Relaxed structures from a DFT study of interstitial H in amorphous In-Zn oxide (In:Zn = 2:1)

They can include metastable forms and reference structures, such as a clean host or a free molecule. Learned potentials proposed many of the starting structures, and made any amorphous part.

A periodic cell (HIn48O96Zn24, charge +1), relaxed in HSE06:
169
Lattice="13.0018 0 0 0 13.0018 0 0 0 13.0018" pbc="T T T"
O 4.396 11.361 0.037
O 6.792 0.029 0.078
O 3.92 4.009 0.055
O 6.722 5.255 0.109
In 8.763 4.854 0.299
O 4.607 7.437 0.313
Zn 2.621 2.782 0.727
Zn 12.583 3.891 0.801
O 7.681 2.959 0.977
O 2.208 6.21 1.058
In 5.623 3.444 1.21
Zn 0.297 6.716 1.271
O 9.758 12.154 1.34
O 4.31 1.692 1.372
Zn 5.955 6.464 1.373
In 2.927 8.271 1.422
O 11.038 3.103 1.7
Zn 10.069 10.239 1.682
O 12.117 10.553 1.698
O 0.114 0.775 1.789
In 10.81 1.084 1.777
O 4.734 9.51 1.934
In 7.758 12.441 1.879
Zn 4.554 11.414 2.112
O 12.831 5.174 2.243
O 9.338 5.181 2.266
O 0.974 8.154 2.524
O 4.922 5.031 2.572
O 7.035 7.467 2.584
O 8.765 1.167 2.73
O 2.237 3.122 2.692
O 10.322 8.61 2.705
O 3.023 12.385 2.669
In 2.828 5.226 2.771
Zn 12.616 12.173 2.84
In 8.392 3.269 3.043
O 6.04 12.359 3.048
O 3.538 7.355 3.231
In 12.281 9.118 3.225
In 3.352 1.364 3.292
Zn 0.539 2.022 3.269
O 6.328 2.935 3.312
In 11.191 4.535 3.32
In 8.957 7.003 3.403
In 5.39 8.269 3.572
O 8.534 11.258 3.724
O 11.345 0.435 3.757
Zn 6.115 1.2 4.068
O 0.278 10.864 4.079
In 9.406 0.03 4.414
In 2.229 11.684 4.418
O 1.58 0.814 4.499
O 9.92 3.197 4.524
O 12.694 3.303 4.527
In 5.835 4.678 4.473
O 7.848 4.939 4.452
In 1.909 7.911 4.487
O 2.924 9.75 4.555
O 10.539 6.009 4.723
O 2.291 5.693 4.787
O 4.46 1.63 4.993
In 6.621 11.418 4.986
O 8.716 8.237 5.052
O 12.845 8.337 5.128
O 5.607 6.758 5.205
O 7.407 0.475 5.293
O 5.853 9.381 5.284
Zn 9.345 10.02 5.253
In 0.913 4.509 5.707
O 4.588 11.804 5.657
In 11.36 2.292 5.827
In 9.233 4.657 6.009
Zn 11.439 7.168 5.987
O 10.971 10.925 5.958
In 12.965 10.323 6.12
O 9.906 0.882 6.254
In 7.151 7.887 6.293
In 4.013 9.899 6.309
O 4.975 4.376 6.414
O 8.008 10.861 6.426
In 4.015 6.302 6.487
O 2.778 7.99 6.523
O 1.534 11.722 6.467
Zn 4.573 0.488 6.569
In 1.424 0.839 6.593
O 1.705 2.952 6.708
O 0.021 5.996 6.861
O 10.989 3.96 7.062
O 8.021 6.044 7.096
In 7.968 1.141 7.191
O 12.414 1.006 7.278
In 10.854 12.385 7.422
O 8.084 3.259 7.529
O 10.62 7.707 7.631
In 3.399 3.303 7.805
O 0.248 9.251 7.848
O 6.07 0.438 7.915
O 3.131 1.014 7.884
In 1.191 7.426 7.862
In 6.462 4.854 8.01
O 2.714 5.414 7.953
O 7.662 8.607 8.224
O 5.248 6.826 8.279
O 4.654 10.137 8.266
Zn 8.031 10.83 8.28
O 8.994 12.636 8.386
In 12.085 5.041 8.529
In 8.999 6.958 8.805
O 5.15 3.449 8.96
O 11.487 11.178 8.991
Zn 5.437 11.796 9.014
Zn 12.493 1.922 9.116
In 11.56 8.92 9.073
O 0.311 3.654 9.483
O 2.394 8.041 9.492
In 5.862 1.644 9.636
In 9.019 3.661 9.585
O 10.317 5.343 9.585
In 3.599 6.333 9.612
In 6.08 8.787 9.55
Zn 3.242 9.789 9.602
O 7.635 5.323 9.718
O 12.703 6.851 9.668
O 10.664 2.164 9.793
Zn 9.465 0.641 9.924
H 1.89 3.109 9.874
O 6.954 10.875 9.889
In 2.653 0.565 9.977
O 7.851 1.904 10.004
O 2.818 2.789 10.008
O 0.531 0.59 10.134
O 2.281 11.358 10.15
In 0.173 11.487 10.1
O 10.015 8.126 10.325
O 4.689 0.051 10.352
O 12.865 9.466 10.723
O 4.572 9.223 10.912
O 4.792 5.521 10.984
Zn 4.374 3.632 11.155
O 2.047 5.854 11.198
In 1.087 7.736 11.166
O 7.032 7.913 11.227
Zn 0.768 4.355 11.278
Zn 6.642 6.008 11.296
In 11.123 6.415 11.349
O 8.891 12.915 11.566
O 5.661 2.209 11.749
Zn 11.006 2.748 11.708
Zn 7.442 11.596 11.676
O 9.168 3.441 11.803
O 11.919 4.54 12.013
In 8.834 8.633 12.049
O 2.577 0.415 12.209
In 7.8 1.787 12.217
In 2.465 11.197 12.304
O 0.33 11.676 12.28
Zn 10.355 12.109 12.48
O 11.329 0.972 12.604
Zn 3.536 5.881 12.606
O 9.49 6.691 12.609
O 10.359 10.079 12.593
In 4.723 0.452 12.667
In 0.457 0.787 12.66
O 12.542 7.524 12.665
O 0.947 2.882 12.754
O 1.869 9.219 12.8
In 5.503 9.297 12.785
In 12.477 9.723 12.82
O 7.453 10.076 12.921

A periodic cell (HIn48O96Zn24, charge +1), relaxed in r2SCAN:
169
Lattice="13.0018 0 0 0 13.0018 0 0 0 13.0018" pbc="T T T"
O 3.927 4.007 0.044
O 4.371 11.326 0.024
O 6.755 5.257 0.086
O 6.785 12.941 0.058
In 8.796 4.795 0.264
O 4.621 7.439 0.323
Zn 2.652 2.73 0.686
Zn 12.66 3.84 0.69
O 7.705 2.914 0.962
O 2.213 6.205 1.013
In 5.647 3.439 1.171
Zn 0.3 6.686 1.249
O 9.745 12.148 1.322
O 4.332 1.672 1.355
Zn 5.993 6.473 1.35
In 2.897 8.256 1.435
O 11.054 3.095 1.563
Zn 10.039 10.251 1.711
O 12.108 10.566 1.688
O 0.112 0.784 1.776
In 10.802 1.069 1.79
In 7.743 12.453 1.894
O 4.697 9.533 1.958
Zn 4.512 11.431 2.125
O 12.869 5.099 2.151
O 9.357 5.155 2.231
O 4.942 5.049 2.519
O 0.945 8.112 2.515
O 2.234 3.101 2.645
O 7.042 7.499 2.559
O 2.958 12.383 2.628
In 2.834 5.204 2.732
O 10.308 8.597 2.665
O 8.776 1.153 2.751
Zn 12.651 12.175 2.832
In 8.391 3.26 3.031
O 5.985 12.386 3.041
Zn 0.554 2.011 3.25
In 11.213 4.507 3.249
O 3.52 7.329 3.227
In 12.265 9.121 3.213
In 3.357 1.355 3.271
O 6.323 2.941 3.289
In 8.961 6.98 3.373
In 5.374 8.273 3.567
O 8.506 11.222 3.645
O 11.358 0.425 3.775
Zn 6.098 1.232 4.075
O 0.301 10.868 4.066
In 5.834 4.697 4.435
O 7.861 4.988 4.411
In 9.407 12.965 4.43
O 1.586 0.834 4.523
O 9.939 3.199 4.481
O 12.701 3.283 4.49
In 1.885 7.883 4.492
O 2.916 9.726 4.535
In 2.266 11.695 4.453
O 10.576 5.998 4.667
O 2.315 5.65 4.782
O 4.443 1.648 4.989
O 8.756 8.212 5.046
In 6.555 11.433 4.962
O 12.813 8.334 5.112
O 5.601 6.777 5.163
Zn 9.317 10.006 5.21
O 7.385 0.471 5.255
O 5.844 9.402 5.29
O 4.476 11.826 5.633
In 0.907 4.483 5.694
In 11.353 2.271 5.8
O 10.945 10.916 5.908
In 9.242 4.678 5.979
Zn 11.411 7.173 5.958
In 12.955 10.319 6.104
O 9.887 0.871 6.25
In 7.152 7.846 6.258
In 3.982 9.876 6.321
O 8.033 10.965 6.339
O 4.998 4.387 6.361
In 4.013 6.263 6.47
O 2.784 7.967 6.511
O 1.518 11.719 6.501
Zn 4.511 0.525 6.57
In 1.4 0.839 6.627
O 0.036 6.007 6.812
O 1.552 2.968 6.873
O 10.953 3.942 7.057
O 8.022 6.043 7.111
In 7.94 1.088 7.183
O 12.385 1.005 7.304
O 8.079 3.215 7.438
In 10.854 12.371 7.408
O 10.658 7.501 7.685
O 0.266 9.219 7.815
O 6.015 0.41 7.88
O 3.098 1.037 7.938
In 6.468 4.755 7.916
In 1.23 7.383 7.884
O 2.723 5.467 8.027
In 3.187 3.317 8.088
O 7.739 8.705 8.101
O 5.295 6.909 8.223
Zn 8.035 10.774 8.204
O 4.649 10.144 8.273
O 8.973 12.552 8.356
In 11.958 5.18 8.454
O 5.116 3.442 8.925
In 8.878 6.967 8.925
In 11.591 8.881 9.035
O 11.503 11.145 8.957
Zn 5.439 11.803 8.991
Zn 12.482 1.968 9.114
In 6.121 8.77 9.445
In 9.033 3.58 9.507
O 2.409 8.095 9.5
In 5.823 1.641 9.611
O 12.997 3.77 9.647
O 10.243 5.349 9.635
In 3.72 6.461 9.638
O 7.578 5.114 9.664
O 12.728 6.865 9.662
Zn 3.285 9.818 9.669
O 10.626 2.066 9.775
O 6.942 10.854 9.844
Zn 9.44 0.539 9.888
O 7.838 1.807 9.917
In 2.644 0.631 10.045
In 0.186 11.477 10.075
O 0.5 0.616 10.167
O 2.861 2.806 10.198
O 2.303 11.378 10.184
O 10.109 8.151 10.33
O 4.696 0.031 10.378
O 7.402 7.664 10.721
O 12.894 9.454 10.722
Zn 1.458 3.982 10.939
O 4.634 9.041 10.88
H 12.274 4.194 11.034
O 4.861 5.525 10.994
Zn 4.446 3.631 11.143
O 2.145 5.834 11.142
Zn 6.722 5.912 11.238
In 1.116 7.694 11.167
In 11.133 6.449 11.315
O 8.881 12.853 11.549
Zn 7.431 11.537 11.627
Zn 10.867 2.549 11.726
O 9.12 3.374 11.749
O 5.709 2.202 11.768
O 11.802 4.424 11.903
In 8.845 8.586 12
In 7.792 1.721 12.183
O 2.572 0.41 12.269
O 0.289 11.67 12.279
In 2.402 11.211 12.352
Zn 10.352 12.054 12.469
In 4.736 0.429 12.648
In 0.438 0.785 12.628
O 11.304 0.882 12.606
Zn 3.578 5.884 12.592
O 9.515 6.659 12.613
O 10.328 10.054 12.608
O 0.999 2.874 12.659
O 12.547 7.483 12.651
O 1.871 9.202 12.803
In 5.382 9.356 12.824
In 12.447 9.698 12.805
O 7.386 9.931 12.769

A periodic cell (HIn48O96Zn24, charge +1), relaxed in HSE06:
169
Lattice="13.0018 0 0 0 13.0018 0 0 0 13.0018" pbc="T T T"
O 4.354 11.331 0.03
O 3.934 4.002 0.075
O 6.76 5.28 0.066
O 6.772 12.945 0.068
In 8.776 4.816 0.257
O 4.62 7.451 0.317
Zn 2.637 2.744 0.714
Zn 12.638 3.834 0.686
O 7.66 2.926 0.962
O 2.229 6.198 1.044
In 5.628 3.433 1.214
Zn 5.999 6.481 1.335
Zn 0.317 6.692 1.257
O 9.724 12.133 1.325
O 4.324 1.666 1.373
In 2.908 8.248 1.438
O 11.061 3.07 1.591
Zn 10.056 10.231 1.687
O 12.119 10.532 1.664
O 0.128 0.774 1.773
In 10.806 1.054 1.776
In 7.74 12.477 1.9
O 4.7 9.535 1.954
O 12.823 5.109 2.128
Zn 4.511 11.435 2.14
O 9.357 5.146 2.216
O 4.949 5.056 2.534
O 0.97 8.114 2.521
O 7.051 7.487 2.565
O 8.779 1.173 2.727
O 2.234 3.106 2.667
O 10.331 8.592 2.675
O 2.965 12.379 2.679
In 2.853 5.207 2.75
Zn 12.645 12.15 2.805
In 8.402 3.272 3.019
O 5.997 12.393 3.041
In 11.209 4.501 3.248
O 3.544 7.352 3.235
In 12.288 9.11 3.203
In 3.334 1.352 3.288
Zn 0.532 1.999 3.271
O 6.349 2.974 3.317
In 8.976 6.984 3.371
In 5.397 8.282 3.555
O 11.342 0.382 3.72
O 8.502 11.258 3.66
Zn 6.095 1.256 4.086
O 0.288 10.854 4.06
In 5.875 4.754 4.426
O 7.89 5.029 4.4
In 9.406 12.999 4.406
O 1.576 0.838 4.538
O 9.929 3.212 4.489
O 12.684 3.285 4.52
In 1.908 7.879 4.497
In 2.232 11.696 4.475
O 2.882 9.741 4.59
O 10.586 5.997 4.658
O 2.285 5.657 4.751
O 4.433 1.634 4.983
O 8.769 8.222 5.034
In 6.563 11.458 4.962
O 12.833 8.324 5.098
O 7.398 0.491 5.248
O 5.619 6.814 5.176
Zn 9.308 10.034 5.203
O 5.863 9.419 5.255
In 0.922 4.482 5.69
O 4.501 11.822 5.657
In 11.327 2.321 5.848
O 10.956 10.901 5.936
In 9.247 4.712 5.968
Zn 11.444 7.16 5.957
In 12.951 10.301 6.098
O 9.907 0.867 6.226
In 7.182 7.854 6.242
O 5.061 4.43 6.334
In 4.025 9.87 6.305
O 8.021 10.978 6.34
In 4.072 6.28 6.517
O 2.812 7.941 6.507
O 1.456 11.745 6.492
Zn 4.505 0.529 6.58
In 1.377 0.854 6.631
O 0.061 5.985 6.834
O 1.571 2.976 6.859
O 10.927 3.986 7.067
O 8.018 6.038 7.115
In 7.951 1.079 7.165
O 12.371 1.038 7.31
O 8.094 3.189 7.449
In 10.871 12.376 7.397
O 10.677 7.47 7.691
O 0.264 9.178 7.789
O 6.03 0.416 7.881
O 3.067 1.03 7.943
In 6.495 4.697 7.903
In 1.256 7.374 7.868
O 2.755 5.453 8.028
In 3.153 3.306 8.126
O 7.736 8.698 8.082
Zn 8.044 10.782 8.198
O 5.279 6.932 8.263
O 4.645 10.137 8.26
O 9 12.575 8.342
In 11.943 5.203 8.466
O 5.101 3.406 8.879
In 8.88 6.966 8.916
O 11.542 11.141 8.928
In 11.611 8.864 9.028
Zn 5.436 11.8 8.985
Zn 12.468 1.969 9.141
In 6.126 8.767 9.431
In 9.029 3.579 9.531
O 2.403 8.071 9.502
In 5.816 1.634 9.606
O 12.982 3.782 9.641
O 7.564 5.079 9.648
O 10.228 5.354 9.645
In 3.712 6.444 9.647
O 12.719 6.861 9.68
Zn 3.288 9.798 9.654
O 10.608 2.075 9.792
O 6.947 10.855 9.825
Zn 9.402 0.553 9.895
In 2.64 0.62 10.049
O 7.816 1.825 9.954
In 0.19 11.477 10.076
O 0.507 0.606 10.166
O 2.849 2.801 10.211
O 2.298 11.361 10.181
O 10.119 8.155 10.314
O 4.684 0.033 10.364
O 7.426 7.645 10.668
O 12.901 9.453 10.713
Zn 1.437 3.98 10.949
O 4.657 9.06 10.87
H 12.252 4.195 11.029
O 4.844 5.501 10.991
Zn 4.432 3.614 11.172
O 2.139 5.837 11.158
Zn 6.706 5.908 11.206
In 1.111 7.689 11.164
In 11.133 6.456 11.314
Zn 7.423 11.533 11.625
O 8.861 12.864 11.559
Zn 10.85 2.542 11.741
O 5.68 2.175 11.758
O 9.108 3.37 11.781
O 11.792 4.425 11.896
In 8.841 8.576 11.966
In 7.757 1.733 12.192
O 2.569 0.39 12.262
In 2.401 11.194 12.334
O 0.297 11.66 12.269
Zn 10.325 12.053 12.474
In 0.446 0.77 12.64
O 11.314 0.873 12.615
Zn 3.578 5.878 12.602
O 9.515 6.666 12.598
O 12.554 7.487 12.646
O 10.321 10.043 12.593
In 4.722 0.429 12.657
O 0.991 2.858 12.669
O 7.369 9.896 12.721
O 1.896 9.19 12.797
In 5.362 9.368 12.818
In 12.437 9.692 12.779

A periodic cell (HIn48O96Zn24, charge +1), relaxed in r2SCAN:
169
Lattice="13.0018 0 0 0 13.0018 0 0 0 13.0018" pbc="T T T"
O 4.415 11.328 0.014
O 3.916 4.033 0.097
O 6.769 5.28 0.091
O 6.813 12.95 0.052
In 8.807 4.783 0.266
O 4.615 7.446 0.325
Zn 2.676 2.706 0.701
Zn 12.615 3.903 0.727
O 7.725 2.921 0.944
O 2.214 6.232 1.026
In 5.664 3.455 1.16
Zn 0.305 6.707 1.274
O 9.76 12.188 1.33
O 4.362 1.674 1.365
Zn 5.993 6.494 1.357
In 2.935 8.266 1.479
O 11.032 3.127 1.621
O 12.069 10.564 1.729
O 0.049 0.748 1.824
In 10.791 1.103 1.805
Zn 10.002 10.29 1.794
In 7.745 12.485 1.895
O 4.725 9.546 1.966
Zn 4.553 11.446 2.115
O 12.877 5.142 2.209
O 9.356 5.18 2.235
O 4.96 5.07 2.514
O 0.966 8.142 2.53
O 7.038 7.519 2.572
O 2.973 12.37 2.596
O 2.259 3.1 2.672
In 2.856 5.202 2.732
O 10.3 8.595 2.692
O 8.761 1.169 2.764
Zn 12.593 12.181 2.911
In 8.407 3.287 3.016
O 6 12.403 3.06
Zn 0.581 2.027 3.22
O 3.556 7.33 3.245
In 12.26 9.104 3.239
In 3.369 1.339 3.276
O 6.348 2.982 3.286
In 11.204 4.541 3.281
In 8.944 6.98 3.409
In 5.394 8.32 3.6
O 8.545 11.217 3.619
O 11.321 0.475 3.858
Zn 6.102 1.29 4.096
O 0.288 10.858 4.091
O 12.692 3.277 4.443
In 5.869 4.763 4.418
O 7.89 5.056 4.416
In 2.267 11.677 4.42
O 1.575 0.788 4.488
O 9.912 3.204 4.479
In 1.913 7.887 4.497
O 2.957 9.728 4.524
In 9.347 12.98 4.452
O 10.574 6.008 4.715
O 2.323 5.671 4.782
O 4.436 1.655 4.992
In 6.521 11.476 4.999
O 8.737 8.228 5.07
O 12.844 8.32 5.141
O 5.599 6.835 5.18
Zn 9.307 10.014 5.224
O 7.36 0.501 5.279
O 5.854 9.45 5.331
In 0.899 4.48 5.633
In 11.36 2.175 5.685
O 4.462 11.878 5.68
In 9.225 4.648 6.001
Zn 11.423 7.167 6.005
O 10.962 10.852 5.977
In 12.984 10.299 6.132
O 9.857 0.864 6.275
O 5.092 4.44 6.327
In 7.153 7.831 6.294
In 3.972 9.918 6.345
O 8.066 11.055 6.331
In 4.016 6.239 6.479
O 2.804 7.978 6.519
O 1.567 11.674 6.494
Zn 4.464 0.609 6.619
In 1.43 0.815 6.598
O 1.67 2.942 6.679
O 0.012 5.967 6.819
O 10.946 3.833 6.986
O 12.403 0.939 7.243
In 7.927 1.091 7.223
O 8.039 6.037 7.162
In 10.837 12.363 7.404
O 8.051 3.219 7.461
O 10.677 7.586 7.719
In 1.238 7.376 7.849
O 5.983 0.466 7.91
O 0.248 9.195 7.866
O 3.01 1.051 8.028
In 6.42 4.741 7.959
O 2.679 5.538 8.055
O 7.777 8.738 8.104
O 5.3 6.922 8.242
Zn 8.029 10.803 8.195
O 4.659 10.179 8.294
In 2.773 3.37 8.372
In 11.999 4.931 8.394
O 8.982 12.567 8.399
O 4.916 3.498 8.946
In 8.93 6.954 8.939
In 11.511 9.014 9.027
O 11.496 11.188 9.01
Zn 5.441 11.852 9.017
Zn 12.519 1.872 9.055
O 0.405 3.612 9.226
In 6.16 8.781 9.446
In 9.029 3.574 9.514
O 2.375 8.127 9.519
In 5.773 1.744 9.612
O 10.316 5.296 9.576
O 10.691 2.107 9.741
O 7.559 5.073 9.696
In 3.722 6.516 9.657
O 12.931 6.548 9.682
Zn 3.317 9.831 9.687
O 6.935 10.867 9.84
Zn 9.496 0.587 9.904
O 7.822 1.818 9.914
In 2.628 0.625 10.12
H 0.665 5.994 10.054
In 0.206 11.459 10.124
O 0.481 0.581 10.217
O 2.317 11.361 10.257
O 4.701 0.085 10.405
O 2.742 2.794 10.425
O 10.237 8.047 10.378
O 7.476 7.636 10.677
O 12.873 9.42 10.728
O 4.649 8.969 10.868
O 4.817 5.559 11.034
Zn 1.085 3.916 11.108
O 2.032 5.852 11.124
Zn 4.37 3.654 11.18
Zn 6.702 5.915 11.241
In 1.242 7.849 11.31
In 11.212 6.291 11.361
O 8.89 12.862 11.53
Zn 7.464 11.527 11.625
Zn 11.051 2.711 11.659
O 9.207 3.377 11.746
O 5.721 2.253 11.79
O 12.085 4.42 11.87
In 8.899 8.539 12.001
In 7.828 1.737 12.162
O 2.562 0.396 12.341
O 0.271 11.635 12.321
In 2.412 11.244 12.432
Zn 10.358 12.108 12.483
In 4.768 0.447 12.646
O 11.288 0.956 12.595
Zn 3.531 5.887 12.595
O 9.569 6.616 12.609
O 10.285 10.085 12.615
In 0.402 0.756 12.687
O 12.581 7.51 12.661
O 7.4 9.889 12.719
O 0.973 2.803 12.815
O 1.941 9.23 12.846
In 5.393 9.349 12.818
In 12.357 9.702 12.83

A periodic cell (HIn48O96Zn24, charge +1), relaxed in HSE06:
169
Lattice="13.0018 0 0 0 13.0018 0 0 0 13.0018" pbc="T T T"
O 4.398 11.334 0.026
O 3.924 4.025 0.116
O 6.771 5.297 0.072
O 6.8 12.954 0.063
In 8.785 4.802 0.262
O 4.617 7.455 0.323
Zn 2.66 2.721 0.725
Zn 12.6 3.899 0.724
O 7.683 2.936 0.944
O 2.232 6.222 1.06
In 5.645 3.447 1.199
Zn 5.997 6.494 1.346
Zn 0.324 6.716 1.279
O 9.746 12.175 1.341
O 4.35 1.667 1.379
In 2.95 8.258 1.484
O 11.043 3.108 1.65
O 12.083 10.536 1.701
O 0.064 0.742 1.821
In 10.799 1.095 1.798
Zn 10.023 10.269 1.763
In 7.743 12.503 1.9
O 4.729 9.543 1.967
Zn 4.545 11.445 2.135
O 9.35 5.17 2.227
O 12.834 5.155 2.189
O 4.961 5.068 2.535
O 0.991 8.147 2.535
O 7.049 7.498 2.578
O 8.764 1.186 2.739
O 2.255 3.102 2.688
O 10.324 8.596 2.702
O 2.979 12.369 2.655
In 2.868 5.203 2.753
Zn 12.581 12.164 2.888
In 8.413 3.295 3.007
O 6.01 12.405 3.058
Zn 0.561 2.018 3.246
In 12.285 9.1 3.225
In 3.349 1.338 3.291
O 6.368 3.004 3.308
In 11.2 4.538 3.282
O 3.575 7.351 3.26
In 8.962 6.984 3.406
In 5.42 8.314 3.588
O 8.534 11.252 3.636
O 11.31 0.455 3.815
Zn 6.1 1.301 4.101
O 0.271 10.852 4.083
In 9.349 0.01 4.426
In 5.895 4.795 4.421
O 7.906 5.075 4.417
In 2.231 11.683 4.448
O 1.569 0.801 4.51
O 9.903 3.214 4.484
O 12.681 3.285 4.477
In 1.929 7.884 4.503
O 2.912 9.744 4.583
O 10.577 6.006 4.709
O 2.292 5.674 4.754
O 4.432 1.642 4.984
In 6.534 11.49 4.99
O 8.748 8.239 5.053
O 12.857 8.316 5.124
O 5.62 6.853 5.198
Zn 9.301 10.039 5.215
O 7.372 0.514 5.271
O 5.869 9.457 5.291
In 0.912 4.481 5.645
In 11.336 2.22 5.724
O 4.49 11.867 5.699
In 9.227 4.671 5.995
Zn 11.446 7.161 6.004
O 10.97 10.846 5.996
In 12.977 10.284 6.124
O 9.869 0.859 6.25
O 5.122 4.469 6.32
In 7.186 7.836 6.277
In 4.019 9.907 6.326
O 8.05 11.055 6.333
In 4.066 6.261 6.523
O 2.823 7.952 6.519
O 1.499 11.708 6.489
Zn 4.469 0.6 6.621
In 1.404 0.833 6.608
O 1.672 2.954 6.698
O 0.026 5.955 6.837
O 10.926 3.87 6.996
O 12.384 0.969 7.245
In 7.935 1.088 7.201
O 8.042 6.035 7.167
In 10.848 12.367 7.392
O 8.061 3.201 7.471
O 10.681 7.588 7.719
In 1.258 7.365 7.843
O 0.248 9.16 7.84
O 6.002 0.47 7.911
O 2.996 1.043 8.019
In 6.443 4.705 7.953
O 2.701 5.519 8.054
O 7.764 8.728 8.089
Zn 8.031 10.81 8.19
O 5.283 6.921 8.28
O 4.661 10.164 8.278
In 2.812 3.357 8.358
In 11.991 4.942 8.409
O 9.003 12.59 8.381
O 4.931 3.465 8.918
In 8.94 6.962 8.928
In 11.529 9.007 9.017
O 11.528 11.179 8.981
Zn 5.437 11.845 9.011
Zn 12.501 1.873 9.074
O 0.365 3.616 9.239
In 6.164 8.777 9.441
In 9.025 3.577 9.537
O 2.377 8.106 9.521
In 5.774 1.725 9.612
O 10.306 5.305 9.583
O 7.548 5.047 9.686
In 3.705 6.491 9.663
O 12.93 6.546 9.688
Zn 3.321 9.813 9.667
O 10.669 2.114 9.758
O 6.941 10.869 9.825
Zn 9.454 0.6 9.908
O 7.806 1.837 9.948
In 2.625 0.624 10.113
H 0.662 6.004 10.066
In 0.211 11.461 10.117
O 0.489 0.57 10.205
O 2.313 11.347 10.241
O 4.686 0.081 10.393
O 2.743 2.794 10.4
O 10.251 8.053 10.37
O 7.496 7.623 10.637
O 12.882 9.423 10.718
O 4.674 9.002 10.865
O 4.8 5.539 11.03
Zn 1.071 3.906 11.101
O 2.025 5.866 11.14
Zn 4.362 3.636 11.198
Zn 6.687 5.913 11.214
In 1.244 7.856 11.31
In 11.211 6.295 11.365
O 8.872 12.874 11.542
Zn 7.457 11.522 11.626
Zn 11.03 2.709 11.674
O 5.695 2.224 11.78
O 9.189 3.377 11.774
O 12.065 4.426 11.878
In 8.895 8.528 11.973
In 7.796 1.749 12.173
O 2.559 0.376 12.325
O 0.283 11.624 12.307
In 2.416 11.226 12.397
Zn 10.334 12.117 12.493
O 11.302 0.948 12.608
Zn 3.531 5.88 12.605
O 9.568 6.621 12.598
O 10.275 10.077 12.603
In 4.754 0.444 12.653
In 0.411 0.741 12.698
O 12.589 7.523 12.657
O 7.386 9.858 12.682
O 0.966 2.79 12.808
O 1.985 9.214 12.83
In 5.377 9.362 12.818
In 12.341 9.701 12.798
